Relaxed structures: P42/mnm IrO2(110) on I41md NbP(101)

4 cells of IrO2(110) on 4 of NbP(101), with [001] along [1-1-1]; the film is strained by +2.5% and −3.2% in the plane and +0.9% along its normal. The learned potential PET-MAD placed the film on the substrate, for up to three pairs of terminations. DFT then relaxed up to 6 Å on each side of the interface, with the rest of the substrate held and the rest of the film rigid, and the same atoms of each slab alone.

The strained slab of P42/mnm IrO2(110) alone (32 Ir and 64 O atoms), relaxed in r2SCAN+rVV10:
96
Lattice="1.6671 5.9381 0 -11.6701 5.9381 0 0 0 25.6" pbc="T T F"
O -3.579 4.061 6.8
O -9.831 5.545 6.8
O -2.746 7.03 6.8
O -8.997 8.514 6.8
O 0.337 1.515 7.97
O -2.072 2.152 7.967
Ir -3.994 2.575 7.987
O 1.17 4.484 7.97
O -1.238 5.121 7.967
Ir -3.16 5.545 7.987
O -5.082 5.969 7.97
O -7.49 6.605 7.967
Ir -9.412 7.029 7.987
O -4.248 8.938 7.97
O -6.657 9.575 7.967
Ir -8.578 9.998 7.987
Ir -0.451 3.318 8.069
Ir -6.703 4.803 8.069
Ir 0.383 6.287 8.069
Ir -5.869 7.772 8.069
O -3.577 4.06 9.247
O -9.829 5.545 9.247
O -2.744 7.029 9.247
O -8.995 8.513 9.247
O -0.462 3.32 9.975
O -6.713 4.804 9.975
O 0.372 6.289 9.975
O -5.88 7.773 9.975
Ir -0.87 1.833 11.204
O -2.791 2.255 11.197
O -5.202 2.896 11.191
Ir -3.58 4.06 11.193
Ir -0.037 4.802 11.204
O -1.958 5.224 11.197
Ir -9.831 5.545 11.193
O -4.368 5.866 11.191
Ir -6.289 6.287 11.204
O -8.209 6.709 11.197
Ir -2.746 7.029 11.193
O -10.62 7.35 11.191
Ir -8.998 8.514 11.193
Ir -5.455 9.256 11.204
O -7.376 9.678 11.197
O -9.787 10.319 11.191
O -0.45 3.317 12.442
O -6.702 4.801 12.442
O 0.383 6.286 12.442
O -5.869 7.77 12.442
O -3.582 4.061 13.158
O -9.834 5.546 13.158
O -2.748 7.03 13.158
O -9 8.515 13.158
O 0.338 1.517 14.414
O -2.08 2.152 14.405
Ir -3.997 2.576 14.402
Ir -0.454 3.321 14.406
O 1.171 4.486 14.414
Ir -6.706 4.806 14.406
O -1.246 5.122 14.405
Ir -3.164 5.545 14.402
O -5.081 5.971 14.414
Ir 0.379 6.29 14.406
O -7.498 6.606 14.405
Ir -9.416 7.03 14.402
Ir -5.872 7.775 14.406
O -4.247 8.94 14.414
O -6.664 9.575 14.405
Ir -8.582 9.999 14.402
O -3.576 4.061 15.624
O -9.828 5.545 15.624
O -2.742 7.029 15.624
O -8.994 8.514 15.624
O -0.464 3.325 16.355
O -6.716 4.81 16.355
O 0.369 6.294 16.355
O -5.882 7.779 16.355
Ir -3.595 4.069 17.539
Ir -9.847 5.554 17.539
Ir -2.762 7.038 17.539
Ir -9.014 8.523 17.539
Ir -0.885 1.842 17.632
Ir -0.052 4.811 17.632
Ir -6.303 6.296 17.632
Ir -5.47 9.265 17.632
O -2.813 2.267 17.672
O -5.211 2.901 17.678
O -1.979 5.236 17.672
O -4.378 5.87 17.678
O -8.231 6.721 17.672
O -10.629 7.355 17.678
O -7.397 9.69 17.672
O -9.796 10.324 17.678
O -0.48 3.329 18.804
O -6.732 4.814 18.804
O 0.354 6.298 18.804
O -5.898 7.783 18.804

The interface (32 Ir, 32 Nb, 64 O and 32 P atoms), relaxed in r2SCAN+rVV10:
160
Lattice="1.6671 5.9381 0 -11.6701 5.9381 0 0 0 38.4" pbc="T T F"
Nb -10.003 5.784 6.928
Nb -6.669 5.784 6.928
Nb -3.335 5.784 6.928
Nb 0 5.784 6.928
Nb -3.331 2.273 7.617
Nb 0.003 2.273 7.617
Nb -8.333 8.211 7.617
Nb -4.998 8.211 7.617
P -5 4.182 7.883
P -1.666 4.182 7.883
P -10.002 10.12 7.883
P -6.667 10.12 7.883
P -1.666 1.038 8.975
P -10.002 6.976 8.975
P -6.668 6.976 8.975
P -3.334 6.976 8.975
Nb -6.667 4.625 9.878
Nb -3.333 4.625 9.878
Nb 0.001 4.625 9.878
Nb -8.335 10.563 9.878
Nb 0.002 1.448 10.776
Nb -8.334 7.386 10.776
Nb -5 7.386 10.776
Nb -1.665 7.386 10.776
P -5.002 3.295 11.252
P -1.668 3.295 11.252
P -10.003 9.233 11.252
P -6.669 9.233 11.252
P -10.003 5.968 12.063
P -6.669 5.968 12.063
P -3.334 5.968 12.063
P 0 5.968 12.063
Nb -6.669 3.67 13.127
Nb -3.334 3.67 13.127
Nb 0 3.67 13.127
Nb -8.336 9.608 13.127
Nb 0.005 0.445 13.93
Nb -8.324 6.41 13.941
Nb -5.009 6.425 13.932
Nb -1.673 6.407 13.925
P -9.982 8.214 14.394
P -1.693 2.283 14.455
P -3.335 8.239 14.497
P -6.648 8.257 14.482
P -3.35 5.034 15.22
P 0.001 5.01 15.221
P -6.702 5.099 15.315
P -8.305 10.969 15.285
Nb 0.02 2.638 16.244
Nb -8.362 8.669 16.295
Nb -3.352 2.793 16.387
Nb -4.944 8.781 16.396
Nb -1.741 5.609 16.992
Nb -4.928 5.691 17.041
Nb -9.996 11.393 17.095
Nb -8.408 5.502 17.331
P -1.668 1.377 17.648
P -10.004 7.277 17.613
P -6.63 7.554 17.731
P -0.168 4.082 18.047
P -3.24 7.431 17.998
P -3.323 4.288 18.331
P -8.678 9.766 18.433
P -6.093 4.124 18.453
O -1.57 0.991 19.277
O -7.259 5.117 19.27
O -6.463 8.068 19.305
O -0.728 3.867 19.524
O -5.644 3.464 20.023
Ir -3.118 7.504 20.389
Ir -3.855 4.533 20.523
O -4.74 6.308 20.47
O -10.952 7.915 20.524
Ir -9.315 9.093 20.584
Ir -1.189 2.361 20.721
O -3.129 2.706 20.666
Ir -10.181 6.103 20.665
Ir -6.685 6.655 20.677
O -8.563 7.212 20.653
Ir -5.967 9.65 20.684
O -10.14 10.893 20.666
Ir -0.382 5.376 20.758
O -2.315 5.757 20.822
O -7.777 10.206 21.054
O -1.645 0.909 21.942
O -7.054 5.16 21.906
O -6.248 8.138 21.905
O -0.815 3.866 21.951
O -3.218 7.554 22.548
O -4.096 4.566 22.578
O -10.345 6.083 22.615
O -9.524 9.01 22.622
O -2.53 2.689 23.843
Ir -4.457 3.074 23.823
Ir -7.166 5.251 23.849
O -1.696 5.657 23.843
Ir -3.622 6.049 23.808
O -7.961 7.068 23.82
Ir -9.875 7.536 23.85
O -7.126 10.036 23.841
Ir -9.04 10.49 23.839
Ir -1.733 0.887 23.871
O -0.114 2.048 23.893
O -6.376 3.455 23.871
Ir -0.901 3.858 23.875
O 0.72 5.014 23.887
O -5.542 6.428 23.86
Ir -6.334 8.223 23.852
O -4.036 4.561 25.082
O -10.287 6.045 25.082
O -3.202 7.53 25.082
O -9.454 9.014 25.082
O -0.915 3.821 25.798
O -7.167 5.305 25.798
O -0.081 6.79 25.798
O -6.333 8.274 25.798
Ir -1.331 2.336 27.041
O -5.665 3.397 27.044
Ir -4.039 4.565 27.046
Ir -0.497 5.305 27.041
Ir -10.291 6.05 27.046
O -4.831 6.366 27.044
Ir -6.749 6.789 27.041
Ir -3.206 7.534 27.046
O -11.083 7.85 27.044
Ir -9.457 9.019 27.046
Ir -5.915 9.758 27.041
O -10.249 10.819 27.044
O -3.247 2.761 27.054
O -2.414 5.731 27.054
O -8.666 7.215 27.054
O -7.832 10.184 27.054
O -0.909 3.82 28.264
O -7.161 5.305 28.264
O -0.076 6.789 28.264
O -6.328 8.274 28.264
O -4.049 4.569 28.994
O -10.301 6.054 28.994
O -3.216 7.538 28.994
O -9.467 9.023 28.994
Ir -0.929 3.829 30.179
Ir -7.181 5.314 30.179
Ir -0.095 6.798 30.179
Ir -6.347 8.283 30.179
O -0.146 2.026 30.312
O -2.544 2.661 30.318
Ir -4.47 3.086 30.271
O -6.398 3.511 30.312
O 0.688 4.996 30.312
O -1.711 5.63 30.318
Ir -3.637 6.055 30.271
O -5.564 6.48 30.312
O -7.963 7.114 30.318
Ir -9.889 7.54 30.271
O -7.129 10.083 30.318
Ir -9.055 10.509 30.271
O -4.065 4.573 31.443
O -10.317 6.058 31.443
O -3.232 7.542 31.443
O -9.483 9.027 31.443
